Relaxed structures: P4/nmm BiOCl(001) on Pnma InSbS3(001)

5 cells of BiOCl(001) on 2 of InSbS3(001), with [100] along [010]; the film is strained by −1.7% and −4.3% in the plane and +4.4% along its normal. The learned potential PET-MAD placed the film on the substrate, for up to three pairs of terminations. DFT then relaxed up to 6 Å on each side of the interface, with the rest of the substrate held and the rest of the film rigid, and the same atoms of each slab alone.

The interface (30 Bi, 30 Cl, 12 In, 30 O, 36 S and 12 Sb atoms), relaxed in r2SCAN+rVV10:
150
Lattice="3.827 0 0 0 18.6296 0 0 0 56" pbc="T T F"
S 2.871 7.647 6.941
S 2.871 16.962 6.941
Sb 0.962 9.114 7.872
Sb 0.962 18.428 7.872
S 0.959 4.524 8.066
S 0.959 13.838 8.066
In 2.874 5.961 8.954
In 2.874 15.276 8.954
S 2.869 1.451 9.508
S 2.869 10.766 9.508
S 0.961 7.773 9.93
S 0.961 17.088 9.93
In 0.961 3.293 10.288
In 0.961 12.608 10.288
S 2.876 4.712 11.227
S 2.876 14.027 11.227
Sb 2.871 0.223 11.694
Sb 2.871 9.538 11.694
S 0.957 1.771 12.432
S 0.957 11.085 12.432
S 0.957 6.428 13.59
S 0.957 15.743 13.59
Sb 2.87 4.899 14.372
Sb 2.87 14.214 14.372
S 2.87 0.031 14.787
S 2.87 9.346 14.787
In 0.957 7.915 15.743
In 0.957 17.23 15.743
S 0.957 3.176 16.121
S 0.957 12.491 16.121
S 2.87 6.138 16.568
S 2.87 15.453 16.568
In 2.87 1.4 16.946
In 2.87 10.715 16.946
S 0.957 9.284 17.902
S 0.957 18.599 17.902
Sb 0.957 4.416 18.317
Sb 0.957 13.73 18.317
S 2.87 2.887 19.099
S 2.87 12.202 19.099
S 2.87 7.544 20.256
S 2.87 16.859 20.256
Sb 0.957 9.094 20.995
Sb 0.957 18.393 21.008
S 0.957 4.615 21.438
S 0.957 13.915 21.513
In 2.871 6.037 22.378
In 2.87 15.334 22.441
S 2.871 1.573 22.755
S 2.87 10.857 22.809
S 0.957 7.856 23.17
S 0.957 17.183 23.215
In 0.957 3.401 23.703
In 0.957 12.637 23.785
S 2.871 4.845 24.602
S 2.871 14.081 24.676
Sb 2.871 0.292 24.837
Sb 2.871 9.46 24.837
S 0.957 1.786 25.72
S 0.957 10.893 25.794
Cl 2.871 8.354 28.223
Cl 2.872 4.602 28.288
Cl 2.871 12.142 28.344
Cl 2.871 15.827 28.279
Cl 2.871 0.834 28.376
Bi 0.958 2.757 29.716
Bi 0.958 6.477 29.694
Bi 0.958 10.235 29.683
Bi 0.958 13.959 29.721
Bi 0.958 17.648 29.756
O 0.958 0.902 31.041
O 2.871 2.765 30.99
O 0.958 4.629 31.011
O 2.872 6.49 30.964
O 0.958 8.355 30.988
O 2.871 10.215 30.958
O 0.958 12.076 31.013
O 2.871 13.947 31.004
O 2.872 17.657 31.028
O 0.958 15.798 31.059
Bi 2.871 0.9 32.314
Bi 2.871 4.628 32.293
Bi 2.871 8.358 32.27
Bi 2.871 12.077 32.287
Bi 2.871 15.796 32.334
Cl 0.958 2.763 33.691
Cl 0.958 6.489 33.691
Cl 0.958 10.214 33.691
Cl 0.958 13.94 33.691
Cl 0.958 17.666 33.691
Cl 2.871 0.9 35.984
Cl 2.871 4.626 35.984
Cl 2.871 8.352 35.984
Cl 2.871 12.078 35.984
Cl 2.871 15.804 35.984
Bi 0.958 2.764 37.374
Bi 0.958 6.49 37.374
Bi 0.958 10.216 37.374
Bi 0.958 13.942 37.374
Bi 0.958 17.668 37.374
O 0.958 0.901 38.689
O 2.871 2.763 38.659
O 0.958 4.627 38.689
O 2.871 6.489 38.659
O 0.958 8.353 38.689
O 2.871 10.215 38.659
O 0.958 12.079 38.689
O 2.871 13.941 38.659
O 0.958 15.805 38.689
O 2.871 17.667 38.659
Bi 2.872 0.9 39.975
Bi 2.872 4.626 39.975
Bi 2.872 8.352 39.975
Bi 2.872 12.078 39.975
Bi 2.872 15.804 39.975
Cl 0.958 2.763 41.369
Cl 0.958 6.489 41.369
Cl 0.958 10.214 41.369
Cl 0.958 13.94 41.369
Cl 0.958 17.666 41.369
Cl 2.871 0.9 43.662
Cl 2.871 4.626 43.662
Cl 2.871 8.352 43.662
Cl 2.871 12.078 43.662
Cl 2.871 15.804 43.662
Bi 0.955 2.768 45.058
Bi 0.955 6.494 45.058
Bi 0.955 10.22 45.058
Bi 0.955 13.945 45.058
Bi 0.955 17.671 45.058
O 2.869 2.767 46.334
O 2.869 6.493 46.334
O 2.869 10.219 46.334
O 2.869 13.945 46.334
O 2.869 17.671 46.334
O 0.955 0.903 46.368
O 0.955 4.629 46.368
O 0.955 8.355 46.368
O 0.955 12.081 46.368
O 0.955 15.807 46.368
Bi 2.866 0.903 47.647
Bi 2.866 4.629 47.647
Bi 2.866 8.354 47.647
Bi 2.866 12.08 47.647
Bi 2.866 15.806 47.647
Cl 0.954 2.768 49.077
Cl 0.954 6.493 49.077
Cl 0.954 10.219 49.077
Cl 0.954 13.945 49.077
Cl 0.954 17.671 49.077

The strained slab of P4/nmm BiOCl(001) alone (30 Bi, 30 Cl and 30 O atoms), relaxed in r2SCAN+rVV10:
90
Lattice="3.827 0 0 0 18.6296 0 0 0 34.56" pbc="T T F"
Cl 2.872 0.905 6.881
Cl 2.873 4.631 6.88
Cl 2.871 8.353 6.879
Cl 2.871 12.078 6.88
Cl 2.872 15.806 6.881
Bi 0.957 2.767 8.309
Bi 0.956 6.49 8.31
Bi 0.956 10.216 8.309
Bi 0.956 13.941 8.309
Bi 0.957 17.67 8.309
O 0.959 0.905 9.622
O 2.873 2.766 9.588
O 0.959 4.63 9.623
O 2.872 6.492 9.59
O 0.959 8.355 9.623
O 2.871 10.218 9.589
O 0.959 12.081 9.622
O 2.872 13.943 9.589
O 0.959 15.808 9.621
O 2.873 17.669 9.589
Bi 2.872 0.905 10.897
Bi 2.872 4.63 10.898
Bi 2.872 8.357 10.898
Bi 2.872 12.082 10.898
Bi 2.872 15.807 10.898
Cl 0.96 2.763 12.295
Cl 0.96 6.489 12.295
Cl 0.96 10.215 12.295
Cl 0.96 13.941 12.295
Cl 0.96 17.666 12.295
Cl 2.874 0.9 14.588
Cl 2.874 4.626 14.588
Cl 2.874 8.352 14.588
Cl 2.874 12.078 14.588
Cl 2.874 15.804 14.588
Bi 0.96 2.764 15.978
Bi 0.96 6.49 15.978
Bi 0.96 10.216 15.978
Bi 0.96 13.942 15.978
Bi 0.96 17.668 15.978
O 0.96 0.901 17.293
O 2.874 2.763 17.263
O 0.96 4.627 17.293
O 2.874 6.489 17.263
O 0.96 8.353 17.293
O 2.874 10.215 17.263
O 0.96 12.079 17.293
O 2.874 13.941 17.263
O 0.96 15.805 17.293
O 2.874 17.667 17.263
Bi 2.874 0.901 18.579
Bi 2.874 4.627 18.579
Bi 2.874 8.353 18.579
Bi 2.874 12.079 18.579
Bi 2.874 15.804 18.579
Cl 0.96 2.763 19.973
Cl 0.96 6.489 19.973
Cl 0.96 10.215 19.973
Cl 0.96 13.941 19.973
Cl 0.96 17.666 19.973
Cl 2.874 0.9 22.266
Cl 2.874 4.626 22.266
Cl 2.874 8.352 22.266
Cl 2.874 12.078 22.266
Cl 2.874 15.804 22.266
Bi 0.958 2.768 23.662
Bi 0.958 6.494 23.662
Bi 0.958 10.22 23.662
Bi 0.958 13.946 23.662
Bi 0.958 17.672 23.662
O 2.871 2.767 24.938
O 2.871 6.493 24.938
O 2.871 10.219 24.938
O 2.871 13.945 24.938
O 2.871 17.671 24.938
O 0.958 0.904 24.972
O 0.958 4.63 24.972
O 0.958 8.355 24.972
O 0.958 12.081 24.972
O 0.958 15.807 24.972
Bi 2.869 0.903 26.251
Bi 2.869 4.629 26.251
Bi 2.869 8.355 26.251
Bi 2.869 12.081 26.251
Bi 2.869 15.807 26.251
Cl 0.956 2.768 27.681
Cl 0.956 6.494 27.681
Cl 0.956 10.22 27.681
Cl 0.956 13.945 27.681
Cl 0.956 17.671 27.681
